Relaxed structures from a DFT study of the bcc W(110) / 7 O atoms per nm² / fcc Cu(111) junction

They can include metastable forms and reference structures, such as a clean host or a free molecule. Learned potentials proposed many of the starting structures, and made any amorphous part.

The stack (Cu86O7W70), relaxed in r2SCAN under constraints:
163
Lattice="8.8611 0 0 -2.2153 11.2348 0 0 0 34" pbc="T T F"
W 2.215 0 6.5
W 6.646 0 6.5
W 0 1.605 6.5
W 4.431 1.605 6.5
W 2.215 3.21 6.5
W 6.646 3.21 6.5
W 0 4.815 6.5
W 4.431 4.815 6.5
W 2.215 6.42 6.5
W 6.646 6.42 6.5
W 0 8.025 6.5
W 4.431 8.025 6.5
W 2.215 9.63 6.5
W 6.646 9.63 6.5
W 0 0 8.741
W 4.431 0 8.741
W 2.215 1.605 8.741
W 6.646 1.605 8.741
W 0 3.21 8.741
W 4.431 3.21 8.741
W 2.215 4.815 8.741
W 6.646 4.815 8.741
W 0 6.42 8.741
W 4.431 6.42 8.741
W 2.215 8.025 8.741
W 6.646 8.025 8.741
W 0 9.63 8.741
W 4.431 9.63 8.741
W -0.003 1.592 10.977
W 4.429 1.592 10.974
W 2.208 3.208 10.974
W 6.645 3.206 10.973
W -0.004 4.825 10.972
W 4.427 4.822 10.97
W 2.216 6.432 10.986
W 6.64 6.431 10.986
W 0.002 8.034 10.995
W 4.427 8.034 10.995
W 2.213 9.625 10.996
W 6.646 9.623 10.995
W -0.003 11.223 10.991
W 4.43 11.219 10.99
W 2.2 1.578 13.207
W 6.634 1.576 13.2
W -0.018 3.211 13.202
W 4.407 3.193 13.182
W 2.202 4.843 13.194
W 6.627 4.842 13.197
W -0.01 6.448 13.218
W 4.405 6.44 13.243
W 2.195 11.207 13.248
W 2.192 8.033 13.275
W 6.623 8.043 13.257
W -0.026 9.625 13.265
W 4.403 9.62 13.268
W 6.625 11.211 13.251
W 6.541 3.199 15.341
W -0.062 1.599 15.394
W 4.364 1.623 15.384
W 2.126 3.253 15.37
W -0.068 4.806 15.385
W 4.344 4.776 15.375
W 2.142 0.034 15.546
W 6.573 0.007 15.544
W 2.051 6.388 15.519
W 6.658 6.412 15.451
W -0.063 8.024 15.521
W 2.174 9.639 15.512
W 6.576 9.63 15.519
W 4.368 7.973 15.553
O 2.797 1.778 16.631
O 7.234 1.764 16.631
O 0.568 3.218 16.641
O 5.015 3.197 16.648
O 7.213 4.722 16.626
O 5.052 6.23 16.635
O 2.82 4.747 16.674
Cu 2.395 8.212 17.69
Cu 6.939 8.252 17.745
Cu 0.248 9.579 17.679
Cu 4.673 9.586 17.673
Cu -1.938 10.923 17.788
Cu 2.487 10.893 17.796
Cu 0.227 6.885 17.879
Cu 4.606 7.157 18.248
Cu 2.448 0.804 18.267
Cu 6.887 0.791 18.266
Cu 0.282 2.223 18.316
Cu 4.736 2.171 18.28
Cu 2.424 5.765 18.25
Cu 7.875 4.648 18.389
Cu -0.513 8.338 19.912
Cu 1.684 9.612 19.894
Cu 6.112 9.571 19.866
Cu 6.118 4.612 20.146
Cu 1.69 7.122 20.064
Cu 6.17 7.091 20.088
Cu 3.882 8.379 20.086
Cu -0.535 10.792 20.094
Cu 3.903 10.817 20.111
Cu 8.392 0.833 20.165
Cu 3.961 0.863 20.162
Cu 1.732 2.099 20.234
Cu 6.154 2.136 20.215
Cu 3.884 3.392 20.191
Cu 1.636 4.576 20.176
Cu 3.909 5.847 20.197
Cu -0.487 5.908 20.234
Cu -0.523 3.346 20.296
Cu 2.47 8.365 22.145
Cu 6.921 8.364 22.118
Cu 0.271 9.584 22.12
Cu 2.477 0.827 22.217
Cu 6.903 0.844 22.211
Cu 4.673 2.101 22.23
Cu 2.455 3.362 22.23
Cu 6.875 3.361 22.25
Cu 4.679 4.615 22.216
Cu 2.451 5.872 22.206
Cu 6.888 5.87 22.215
Cu 0.262 7.137 22.199
Cu 4.694 7.121 22.194
Cu 4.707 9.593 22.152
Cu -1.957 10.812 22.177
Cu 2.475 10.82 22.177
Cu 0.253 2.085 22.252
Cu 0.246 4.62 22.259
Cu 1.018 0.853 24.256
Cu 5.449 0.853 24.256
Cu 3.233 2.102 24.256
Cu 7.664 2.102 24.256
Cu 1.018 3.35 24.256
Cu 5.449 3.35 24.256
Cu 3.233 4.598 24.256
Cu 7.664 4.598 24.256
Cu 1.018 5.847 24.256
Cu 5.449 5.847 24.256
Cu -1.197 7.095 24.256
Cu 3.233 7.095 24.256
Cu 1.018 8.343 24.256
Cu 5.449 8.343 24.256
Cu -1.197 9.591 24.256
Cu 3.233 9.591 24.256
Cu 1.018 10.84 24.256
Cu 5.449 10.84 24.256
Cu 4 0.853 26.322
Cu 8.431 0.853 26.322
Cu 1.785 2.102 26.322
Cu 6.215 2.102 26.322
Cu -0.431 3.35 26.322
Cu 4 3.35 26.322
Cu 1.785 4.598 26.322
Cu 6.215 4.598 26.322
Cu -0.431 5.847 26.322
Cu 4 5.847 26.322
Cu 1.785 7.095 26.322
Cu 6.215 7.095 26.322
Cu -0.431 8.343 26.322
Cu 4 8.343 26.322
Cu 1.785 9.591 26.322
Cu 6.215 9.591 26.322
Cu -0.431 10.84 26.322
Cu 4 10.84 26.322

The stack (Cu89O7W70), relaxed in r2SCAN under constraints:
166
Lattice="8.8611 0 0 -2.2153 11.2348 0 0 0 34" pbc="T T F"
W 2.215 0 6.5
W 6.646 0 6.5
W 0 1.605 6.5
W 4.431 1.605 6.5
W 2.215 3.21 6.5
W 6.646 3.21 6.5
W 0 4.815 6.5
W 4.431 4.815 6.5
W 2.215 6.42 6.5
W 6.646 6.42 6.5
W 0 8.025 6.5
W 4.431 8.025 6.5
W 2.215 9.63 6.5
W 6.646 9.63 6.5
W 0 0 8.741
W 4.431 0 8.741
W 2.215 1.605 8.741
W 6.646 1.605 8.741
W 0 3.21 8.741
W 4.431 3.21 8.741
W 2.215 4.815 8.741
W 6.646 4.815 8.741
W 0 6.42 8.741
W 4.431 6.42 8.741
W 2.215 8.025 8.741
W 6.646 8.025 8.741
W 0 9.63 8.741
W 4.431 9.63 8.741
W -0.002 1.593 10.994
W 4.43 1.589 10.992
W 2.214 3.195 10.975
W 6.644 3.197 10.981
W -0.009 4.811 10.975
W 4.431 4.809 10.973
W 2.211 6.426 10.967
W 6.643 6.429 10.973
W 0 8.037 10.984
W 4.426 8.037 10.983
W 2.212 9.642 10.991
W 6.648 9.639 10.995
W -0.003 11.232 10.997
W 4.433 11.23 10.995
W -0.015 3.181 13.214
W 4.419 3.18 13.203
W 2.19 4.789 13.173
W 6.63 4.814 13.212
W -0.018 6.443 13.192
W 4.415 6.443 13.187
W 2.187 8.047 13.227
W 6.639 8.05 13.216
W 4.408 9.651 13.249
W 2.195 1.577 13.258
W 6.626 1.584 13.259
W -0.025 9.638 13.274
W 2.187 11.229 13.267
W 6.621 11.23 13.269
W 4.318 4.806 15.329
W 2.12 6.383 15.321
W 2.15 3.226 15.398
W 6.583 3.208 15.41
W -0.082 4.847 15.382
W 6.581 6.409 15.393
W 4.448 8.026 15.429
W 2.175 0.004 15.521
W 6.576 0.004 15.511
W -0.166 7.996 15.527
W 2.148 9.595 15.537
W 6.585 9.639 15.509
W -0.073 1.638 15.56
W 4.356 1.608 15.558
O 5.018 3.377 16.649
O 4.988 6.326 16.638
O 2.812 7.849 16.579
O 0.594 3.365 16.657
O 2.796 4.833 16.678
O 7.243 4.836 16.7
O 0.629 6.366 16.663
Cu 0.321 9.815 17.73
Cu 4.814 9.851 17.741
Cu -1.867 11.145 17.703
Cu 2.545 11.15 17.689
Cu 2.582 1.191 17.841
Cu 7.016 1.204 17.823
Cu 7.036 8.54 17.873
Cu 0.362 2.336 18.315
Cu 4.782 2.316 18.327
Cu 0.358 7.371 18.334
Cu 2.552 8.722 18.326
Cu 2.593 3.615 18.379
Cu 7.062 3.612 18.38
Cu 7.075 6.114 18.374
Cu 4.848 7.432 18.374
Cu 4.821 4.893 18.499
Cu 2.58 6.118 18.464
Cu -0.478 11.122 19.943
Cu 3.945 11.109 19.905
Cu 6.192 9.852 19.955
Cu 8.398 1.077 20.143
Cu 3.963 1.096 20.181
Cu -0.44 8.654 20.162
Cu 1.717 9.91 20.172
Cu 1.81 2.337 20.281
Cu 6.258 2.336 20.271
Cu -0.367 3.611 20.331
Cu -0.359 6.106 20.337
Cu 1.803 7.406 20.343
Cu 6.29 7.387 20.3
Cu 4.025 8.672 20.275
Cu 4.028 3.601 20.371
Cu 1.796 4.855 20.357
Cu 6.295 4.864 20.385
Cu 4.038 6.159 20.395
Cu -1.223 9.879 22.194
Cu 0.975 11.118 22.244
Cu 5.414 11.091 22.18
Cu 1.003 1.098 22.274
Cu 5.446 1.102 22.262
Cu 3.249 2.346 22.342
Cu 7.683 2.338 22.327
Cu -1.163 7.392 22.336
Cu 1.009 8.649 22.316
Cu 5.472 8.636 22.3
Cu 3.212 9.889 22.266
Cu 1.052 3.599 22.357
Cu 5.484 3.602 22.362
Cu 3.269 4.87 22.377
Cu 7.714 4.864 22.371
Cu 1.057 6.13 22.366
Cu 5.491 6.131 22.371
Cu 3.258 7.404 22.367
Cu 2.486 1.132 24.376
Cu 6.916 1.132 24.376
Cu 0.271 2.381 24.376
Cu 4.701 2.381 24.376
Cu 2.486 3.629 24.376
Cu 6.916 3.629 24.376
Cu 0.271 4.877 24.376
Cu 4.701 4.877 24.376
Cu 2.486 6.126 24.376
Cu 6.916 6.126 24.376
Cu 0.271 7.374 24.376
Cu 4.701 7.374 24.376
Cu 2.486 8.622 24.376
Cu 6.916 8.622 24.376
Cu 0.271 9.871 24.376
Cu 4.701 9.871 24.376
Cu -1.945 11.119 24.376
Cu 2.486 11.119 24.376
Cu 3.934 1.132 26.441
Cu 8.365 1.132 26.441
Cu 1.719 2.381 26.441
Cu 6.15 2.381 26.441
Cu -0.496 3.629 26.441
Cu 3.934 3.629 26.441
Cu 1.719 4.877 26.441
Cu 6.15 4.877 26.441
Cu -0.496 6.126 26.441
Cu 3.934 6.126 26.441
Cu 1.719 7.374 26.441
Cu 6.15 7.374 26.441
Cu -0.496 8.622 26.441
Cu 3.934 8.622 26.441
Cu 1.719 9.871 26.441
Cu 6.15 9.871 26.441
Cu -0.496 11.119 26.441
Cu 3.934 11.119 26.441

The stack (Cu90O7W70), relaxed in r2SCAN under constraints:
167
Lattice="8.8611 0 0 -2.2153 11.2348 0 0 0 34" pbc="T T F"
W 2.215 0 6.5
W 6.646 0 6.5
W 0 1.605 6.5
W 4.431 1.605 6.5
W 2.215 3.21 6.5
W 6.646 3.21 6.5
W 0 4.815 6.5
W 4.431 4.815 6.5
W 2.215 6.42 6.5
W 6.646 6.42 6.5
W 0 8.025 6.5
W 4.431 8.025 6.5
W 2.215 9.63 6.5
W 6.646 9.63 6.5
W 0 0 8.741
W 4.431 0 8.741
W 2.215 1.605 8.741
W 6.646 1.605 8.741
W 0 3.21 8.741
W 4.431 3.21 8.741
W 2.215 4.815 8.741
W 6.646 4.815 8.741
W 0 6.42 8.741
W 4.431 6.42 8.741
W 2.215 8.025 8.741
W 6.646 8.025 8.741
W 0 9.63 8.741
W 4.431 9.63 8.741
W 2.212 0.003 11.001
W 6.639 0.003 11.003
W -0.008 1.589 10.995
W 4.43 1.592 10.998
W 2.21 3.191 10.983
W 6.647 3.191 10.983
W 0 4.806 10.963
W 4.428 4.802 10.967
W 2.218 6.423 10.966
W 6.639 6.421 10.968
W -0.002 8.042 10.973
W 4.431 8.037 10.978
W 2.211 9.647 10.991
W 6.642 9.645 10.994
W -0.027 3.176 13.235
W 4.428 3.171 13.218
W 2.207 4.781 13.178
W 6.637 4.778 13.172
W -0.012 6.448 13.159
W 4.421 6.416 13.19
W 2.212 8.063 13.192
W 6.634 8.063 13.203
W 4.396 0.003 13.288
W 8.827 0.01 13.289
W 2.185 1.581 13.266
W 6.617 1.591 13.294
W -0.025 9.662 13.266
W 4.411 9.657 13.262
W -0.071 4.845 15.298
W 2.143 6.428 15.282
W 6.58 6.384 15.294
W 2.225 3.201 15.446
W 4.404 4.784 15.368
W -0.04 8.025 15.392
W 4.383 8.045 15.401
W 4.344 1.594 15.539
W -0.077 1.618 15.591
W 6.501 3.196 15.567
W 2.135 9.613 15.59
W 6.578 9.643 15.583
W -0.102 11.23 15.573
W 4.357 11.206 15.557
O 0.602 3.423 16.624
O 2.821 4.928 16.577
O 7.29 4.901 16.614
O 0.628 6.388 16.582
O 5.05 6.397 16.57
O 2.821 7.835 16.635
O 7.246 7.838 16.611
Cu 3.678 0.048 17.785
Cu 8.11 0.078 17.801
Cu 5.84 1.377 17.789
Cu 1.445 1.274 17.993
Cu 3.533 2.509 18.033
Cu -0.836 10.097 18.009
Cu 3.6 10.15 18.001
Cu 7.896 2.5 18.185
Cu 5.585 3.771 18.218
Cu 1.217 8.882 18.214
Cu 5.644 8.903 18.209
Cu 1.201 3.759 18.488
Cu 3.348 5.035 18.477
Cu 7.753 5.038 18.528
Cu 1.1 6.327 18.516
Cu 5.524 6.33 18.505
Cu -1.055 7.609 18.492
Cu 3.387 7.632 18.505
Cu 6.553 0.115 20.097
Cu 4.323 1.307 20.108
Cu 2.127 0.073 20.15
Cu -0.094 1.32 20.163
Cu 6.468 2.57 20.234
Cu 2.101 10.088 20.174
Cu 6.524 10.094 20.184
Cu 2.098 2.521 20.291
Cu 4.217 3.789 20.332
Cu -0.18 8.861 20.328
Cu 4.255 8.883 20.333
Cu -0.242 3.791 20.411
Cu 1.943 5.059 20.447
Cu 6.341 5.062 20.435
Cu 1.946 7.6 20.418
Cu 6.37 7.604 20.408
Cu -0.298 6.328 20.465
Cu 4.131 6.331 20.457
Cu 0.607 0.087 22.302
Cu 5.04 0.088 22.285
Cu 2.825 1.311 22.33
Cu 7.247 1.329 22.299
Cu 5.005 2.555 22.34
Cu 0.598 10.087 22.339
Cu 5.026 10.101 22.334
Cu 0.584 2.553 22.373
Cu 2.77 3.803 22.408
Cu 7.181 3.808 22.413
Cu 0.523 5.066 22.448
Cu 4.945 5.064 22.439
Cu 7.154 6.329 22.449
Cu 0.529 7.591 22.434
Cu 4.96 7.595 22.431
Cu -1.657 8.847 22.382
Cu 2.777 8.85 22.384
Cu 2.728 6.33 22.453
Cu 3.531 0.08 24.444
Cu 7.961 0.08 24.444
Cu 1.315 1.328 24.444
Cu 5.746 1.328 24.444
Cu 3.531 2.577 24.444
Cu 7.961 2.577 24.444
Cu 1.315 3.825 24.444
Cu 5.746 3.825 24.444
Cu -0.9 5.073 24.444
Cu 3.531 5.073 24.444
Cu 1.315 6.322 24.444
Cu 5.746 6.322 24.444
Cu -0.9 7.57 24.444
Cu 3.531 7.57 24.444
Cu 1.315 8.818 24.444
Cu 5.746 8.818 24.444
Cu -0.9 10.067 24.444
Cu 3.531 10.067 24.444
Cu 2.082 0.08 26.509
Cu 6.513 0.08 26.509
Cu -0.133 1.328 26.509
Cu 4.297 1.328 26.509
Cu 2.082 2.577 26.509
Cu 6.513 2.577 26.509
Cu -0.133 3.825 26.509
Cu 4.297 3.825 26.509
Cu 2.082 5.073 26.509
Cu 6.513 5.073 26.509
Cu -0.133 6.322 26.509
Cu 4.297 6.322 26.509
Cu 2.082 7.57 26.509
Cu 6.513 7.57 26.509
Cu -0.133 8.818 26.509
Cu 4.297 8.818 26.509
Cu 2.082 10.067 26.509
Cu 6.513 10.067 26.509

One of the parted halves (O7W70), relaxed in r2SCAN with the first 28 atoms held:
77
Lattice="8.8611 0 0 -2.2153 11.2348 0 0 0 34" pbc="T T F"
W 2.215 0 6.5
W 6.646 0 6.5
W 0 1.605 6.5
W 4.431 1.605 6.5
W 2.215 3.21 6.5
W 6.646 3.21 6.5
W 0 4.815 6.5
W 4.431 4.815 6.5
W 2.215 6.42 6.5
W 6.646 6.42 6.5
W 0 8.025 6.5
W 4.431 8.025 6.5
W 2.215 9.63 6.5
W 6.646 9.63 6.5
W 0 0 8.741
W 4.431 0 8.741
W 2.215 1.605 8.741
W 6.646 1.605 8.741
W 0 3.21 8.741
W 4.431 3.21 8.741
W 2.215 4.815 8.741
W 6.646 4.815 8.741
W 0 6.42 8.741
W 4.431 6.42 8.741
W 2.215 8.025 8.741
W 6.646 8.025 8.741
W 0 9.63 8.741
W 4.431 9.63 8.741
W 2.218 0.001 10.977
W 0.002 1.6 10.986
W 4.426 1.606 10.988
W 2.207 3.214 10.984
W 6.652 3.21 10.985
W -0.007 4.815 10.981
W 4.434 4.809 10.98
W 2.22 6.416 10.988
W 6.637 6.421 10.982
W -0.001 8.022 10.986
W 4.429 8.026 10.983
W 2.211 9.629 10.979
W 6.644 9.629 10.983
W 4.423 11.234 10.985
W 4.4 0.006 13.243
W 8.837 0.005 13.202
W 6.624 1.603 13.228
W 4.407 3.212 13.212
W 2.196 4.817 13.216
W 6.629 4.81 13.24
W -0.022 6.42 13.218
W 2.201 8.032 13.223
W 6.629 8.033 13.228
W -0.021 9.645 13.224
W 4.409 9.636 13.238
W 2.196 1.608 13.254
W -0.011 3.216 13.253
W 4.419 6.421 13.25
W 2.09 0.025 15.422
W -0.119 1.605 15.44
W 6.51 3.268 15.41
W 4.322 4.833 15.427
W 2.076 6.467 15.417
W 4.375 7.982 15.435
W -0.049 8.058 15.352
W 6.596 9.614 15.44
W 4.457 11.209 15.384
W 4.466 1.602 15.465
W 2.252 3.192 15.472
W 0.038 4.786 15.469
W 6.658 6.397 15.488
W 2.151 9.628 15.488
O 2.775 1.529 16.604
O 0.554 3.119 16.613
O 7.243 4.757 16.636
O 4.958 6.378 16.61
O -1.586 8.046 16.63
O 2.766 7.995 16.645
O 2.849 11.216 16.616

One of the parted halves (CuO7W70), relaxed in r2SCAN with the first 28 atoms held:
78
Lattice="8.8611 0 0 -2.2153 11.2348 0 0 0 34" pbc="T T F"
W 2.215 0 6.5
W 6.646 0 6.5
W 0 1.605 6.5
W 4.431 1.605 6.5
W 2.215 3.21 6.5
W 6.646 3.21 6.5
W 0 4.815 6.5
W 4.431 4.815 6.5
W 2.215 6.42 6.5
W 6.646 6.42 6.5
W 0 8.025 6.5
W 4.431 8.025 6.5
W 2.215 9.63 6.5
W 6.646 9.63 6.5
W 0 0 8.741
W 4.431 0 8.741
W 2.215 1.605 8.741
W 6.646 1.605 8.741
W 0 3.21 8.741
W 4.431 3.21 8.741
W 2.215 4.815 8.741
W 6.646 4.815 8.741
W 0 6.42 8.741
W 4.431 6.42 8.741
W 2.215 8.025 8.741
W 6.646 8.025 8.741
W 0 9.63 8.741
W 4.431 9.63 8.741
W 2.21 0.004 10.982
W -0.013 1.603 10.979
W 4.439 1.603 10.99
W 2.211 3.21 10.984
W 6.653 3.208 10.985
W 0.002 4.814 10.982
W 4.431 4.815 10.983
W 2.224 6.42 10.984
W 6.633 6.424 10.99
W 0.005 8.027 10.977
W 4.423 8.03 10.982
W 2.209 9.631 10.979
W 6.651 9.628 10.986
W 4.43 11.23 10.988
W 4.417 0.002 13.211
W 2.184 1.615 13.189
W 4.441 3.201 13.219
W 2.215 4.816 13.239
W 6.649 4.82 13.235
W -0.004 6.416 13.191
W 2.213 8.035 13.241
W 6.636 8.03 13.199
W -0.01 9.627 13.233
W 4.42 9.628 13.23
W 6.625 11.222 13.24
W 6.652 1.591 13.269
W -0.011 3.198 13.268
W 4.425 6.431 13.268
W 2.285 0.037 15.34
W -0.115 7.99 15.341
W 4.342 1.578 15.363
W 2.266 3.255 15.449
W -0.024 4.808 15.419
W 4.414 4.819 15.42
W 4.343 11.227 15.444
W 0.081 1.616 15.547
W 2.071 6.437 15.475
W 6.687 6.402 15.457
W 4.498 8.014 15.463
W 2.225 9.567 15.491
W 6.586 9.665 15.482
W 6.519 3.236 15.551
O 8.22 0.066 16.63
O 5.942 1.616 16.614
O 0.612 3.226 16.632
O 2.826 4.862 16.636
O 5.055 6.397 16.62
O 2.835 7.993 16.64
O 7.239 4.756 16.657
Cu -0.026 9.635 17.258

One of the parted halves (Cu86), relaxed in r2SCAN with the first 36 atoms held:
86
Lattice="8.8611 0 0 -2.2153 11.2348 0 0 0 34" pbc="T T F"
Cu 0.213 0.097 24.279
Cu 4.644 0.097 24.279
Cu 2.428 1.346 24.279
Cu 6.859 1.346 24.279
Cu 0.213 2.594 24.279
Cu 4.644 2.594 24.279
Cu 2.428 3.842 24.279
Cu 6.859 3.842 24.279
Cu 0.213 5.091 24.279
Cu 4.644 5.091 24.279
Cu 2.428 6.339 24.279
Cu 6.859 6.339 24.279
Cu 0.213 7.587 24.279
Cu 4.644 7.587 24.279
Cu 2.428 8.835 24.279
Cu 6.859 8.835 24.279
Cu 0.213 10.084 24.279
Cu 4.644 10.084 24.279
Cu 1.662 0.097 26.344
Cu 6.092 0.097 26.344
Cu 3.877 1.346 26.344
Cu 8.307 1.346 26.344
Cu 1.662 2.594 26.344
Cu 6.092 2.594 26.344
Cu -0.554 3.842 26.344
Cu 3.877 3.842 26.344
Cu 1.662 5.091 26.344
Cu 6.092 5.091 26.344
Cu -0.554 6.339 26.344
Cu 3.877 6.339 26.344
Cu 1.662 7.587 26.344
Cu 6.092 7.587 26.344
Cu -0.554 8.835 26.344
Cu 3.877 8.835 26.344
Cu 1.662 10.084 26.344
Cu 6.092 10.084 26.344
Cu 0.287 0.108 18.141
Cu 4.711 0.11 18.145
Cu 2.496 1.336 18.142
Cu 6.932 1.345 18.144
Cu 4.718 2.587 18.144
Cu 4.721 10.1 18.142
Cu 0.288 2.592 18.18
Cu 2.546 3.788 18.201
Cu 6.896 3.8 18.196
Cu 4.718 5.081 18.198
Cu 4.72 7.608 18.199
Cu 2.548 8.894 18.203
Cu 6.898 8.888 18.2
Cu 0.288 10.088 18.181
Cu -0.469 3.883 20.146
Cu 1.709 5.106 20.128
Cu -0.487 6.341 20.131
Cu 3.897 6.342 20.125
Cu 1.709 7.573 20.131
Cu -0.469 8.798 20.15
Cu 1.735 0.091 20.192
Cu 6.166 0.101 20.188
Cu 3.953 1.346 20.191
Cu 8.379 1.352 20.191
Cu 1.728 2.607 20.185
Cu 6.167 2.604 20.198
Cu 3.949 3.862 20.197
Cu 6.182 5.123 20.151
Cu 6.182 7.562 20.152
Cu 3.948 8.824 20.198
Cu 1.726 10.068 20.187
Cu 6.168 10.083 20.198
Cu 3.194 0.093 22.234
Cu 7.624 0.098 22.236
Cu 0.98 1.346 22.231
Cu 5.408 1.351 22.236
Cu 3.19 2.596 22.233
Cu 7.626 2.6 22.231
Cu 0.97 3.844 22.223
Cu 5.403 3.851 22.229
Cu 3.177 5.096 22.221
Cu 7.612 5.093 22.216
Cu 0.963 6.337 22.202
Cu 5.386 6.339 22.212
Cu -1.25 7.582 22.218
Cu 3.175 7.581 22.222
Cu 0.968 8.829 22.23
Cu 5.401 8.83 22.231
Cu -1.237 10.077 22.233
Cu 3.187 10.084 22.233

One of the parted halves (O7W70), relaxed in r2SCAN with the first 28 atoms held:
77
Lattice="8.8611 0 0 -2.2153 11.2348 0 0 0 34" pbc="T T F"
W 2.215 0 6.5
W 6.646 0 6.5
W 0 1.605 6.5
W 4.431 1.605 6.5
W 2.215 3.21 6.5
W 6.646 3.21 6.5
W 0 4.815 6.5
W 4.431 4.815 6.5
W 2.215 6.42 6.5
W 6.646 6.42 6.5
W 0 8.025 6.5
W 4.431 8.025 6.5
W 2.215 9.63 6.5
W 6.646 9.63 6.5
W 0 0 8.741
W 4.431 0 8.741
W 2.215 1.605 8.741
W 6.646 1.605 8.741
W 0 3.21 8.741
W 4.431 3.21 8.741
W 2.215 4.815 8.741
W 6.646 4.815 8.741
W 0 6.42 8.741
W 4.431 6.42 8.741
W 2.215 8.025 8.741
W 6.646 8.025 8.741
W 0 9.63 8.741
W 4.431 9.63 8.741
W 2.214 -0.001 10.982
W 0.004 1.604 10.984
W 4.422 1.605 10.987
W 2.21 3.212 10.985
W 6.649 3.211 10.978
W -0.008 4.814 10.982
W 4.436 4.807 10.987
W 2.222 6.415 10.988
W 6.641 6.426 10.983
W 0.01 8.021 10.98
W 4.421 8.025 10.975
W 2.212 9.631 10.98
W 6.643 9.626 10.979
W 4.431 11.232 10.988
W 4.408 0.007 13.238
W 6.625 1.614 13.209
W 4.405 3.216 13.217
W 2.191 4.823 13.221
W -0.018 6.421 13.213
W 2.203 8.031 13.234
W 6.623 8.022 13.19
W -0.016 9.628 13.22
W 4.412 9.625 13.235
W 6.637 11.229 13.225
W 2.194 1.612 13.272
W -0.016 3.218 13.252
W 6.629 4.817 13.25
W 4.421 6.427 13.254
W 6.6 0.006 15.34
W -0.115 8.033 15.325
W 6.539 3.241 15.421
W 4.296 4.837 15.431
W 2.093 6.463 15.426
W 6.603 9.652 15.448
W -0.051 11.202 15.439
W -0.172 1.61 15.466
W 4.446 1.594 15.457
W 2.245 3.188 15.479
W 0.044 4.785 15.476
W 6.676 6.402 15.467
W 4.484 8.005 15.463
W 2.142 9.612 15.492
O 0.521 0.011 16.628
O 2.8 1.546 16.613
O 0.581 3.176 16.641
O 7.192 4.751 16.608
O 4.988 6.346 16.611
O 2.81 7.989 16.616
O 2.869 11.208 16.631

One of the parted halves (Cu87), relaxed in r2SCAN with the first 36 atoms held:
87
Lattice="8.8611 0 0 -2.2153 11.2348 0 0 0 34" pbc="T T F"
Cu 0.213 0.097 24.279
Cu 4.644 0.097 24.279
Cu 2.428 1.346 24.279
Cu 6.859 1.346 24.279
Cu 0.213 2.594 24.279
Cu 4.644 2.594 24.279
Cu 2.428 3.842 24.279
Cu 6.859 3.842 24.279
Cu 0.213 5.091 24.279
Cu 4.644 5.091 24.279
Cu 2.428 6.339 24.279
Cu 6.859 6.339 24.279
Cu 0.213 7.587 24.279
Cu 4.644 7.587 24.279
Cu 2.428 8.835 24.279
Cu 6.859 8.835 24.279
Cu 0.213 10.084 24.279
Cu 4.644 10.084 24.279
Cu 1.662 0.097 26.344
Cu 6.092 0.097 26.344
Cu 3.877 1.346 26.344
Cu 8.307 1.346 26.344
Cu 1.662 2.594 26.344
Cu 6.092 2.594 26.344
Cu -0.554 3.842 26.344
Cu 3.877 3.842 26.344
Cu 1.662 5.091 26.344
Cu 6.092 5.091 26.344
Cu -0.554 6.339 26.344
Cu 3.877 6.339 26.344
Cu 1.662 7.587 26.344
Cu 6.092 7.587 26.344
Cu -0.554 8.835 26.344
Cu 3.877 8.835 26.344
Cu 1.662 10.084 26.344
Cu 6.092 10.084 26.344
Cu 0.289 0.097 18.134
Cu 4.723 0.095 18.136
Cu 2.504 1.331 18.13
Cu 6.942 1.331 18.135
Cu 4.73 2.576 18.126
Cu 0.293 10.099 18.133
Cu 4.726 10.076 18.132
Cu 0.297 2.585 18.169
Cu 2.557 3.779 18.18
Cu 6.909 3.789 18.186
Cu 4.73 5.067 18.186
Cu 4.728 7.596 18.179
Cu 0.306 7.673 18.209
Cu 2.522 8.85 18.166
Cu 6.939 8.851 18.16
Cu -0.466 3.867 20.141
Cu 1.709 5.103 20.091
Cu 6.186 5.106 20.147
Cu -0.484 6.322 20.108
Cu 3.922 6.329 20.119
Cu 6.183 7.551 20.137
Cu 1.743 0.095 20.182
Cu 6.174 0.09 20.176
Cu 3.958 1.338 20.176
Cu 8.386 1.345 20.182
Cu 1.734 2.607 20.176
Cu 6.171 2.592 20.188
Cu 3.951 3.85 20.184
Cu 1.747 7.556 20.156
Cu -0.482 8.817 20.184
Cu 3.957 8.817 20.177
Cu 1.742 10.074 20.185
Cu 6.172 10.076 20.181
Cu 3.197 0.091 22.231
Cu 7.627 0.093 22.23
Cu 0.98 1.346 22.227
Cu 5.41 1.342 22.228
Cu 3.192 2.589 22.226
Cu 7.627 2.594 22.227
Cu 0.974 3.844 22.217
Cu 5.404 3.843 22.226
Cu 3.178 5.091 22.209
Cu 7.619 5.089 22.21
Cu 0.969 6.331 22.205
Cu 5.396 6.332 22.211
Cu -1.245 7.574 22.219
Cu 3.189 7.578 22.219
Cu 0.978 8.827 22.231
Cu 5.41 8.825 22.223
Cu -1.234 10.074 22.228
Cu 3.198 10.076 22.228
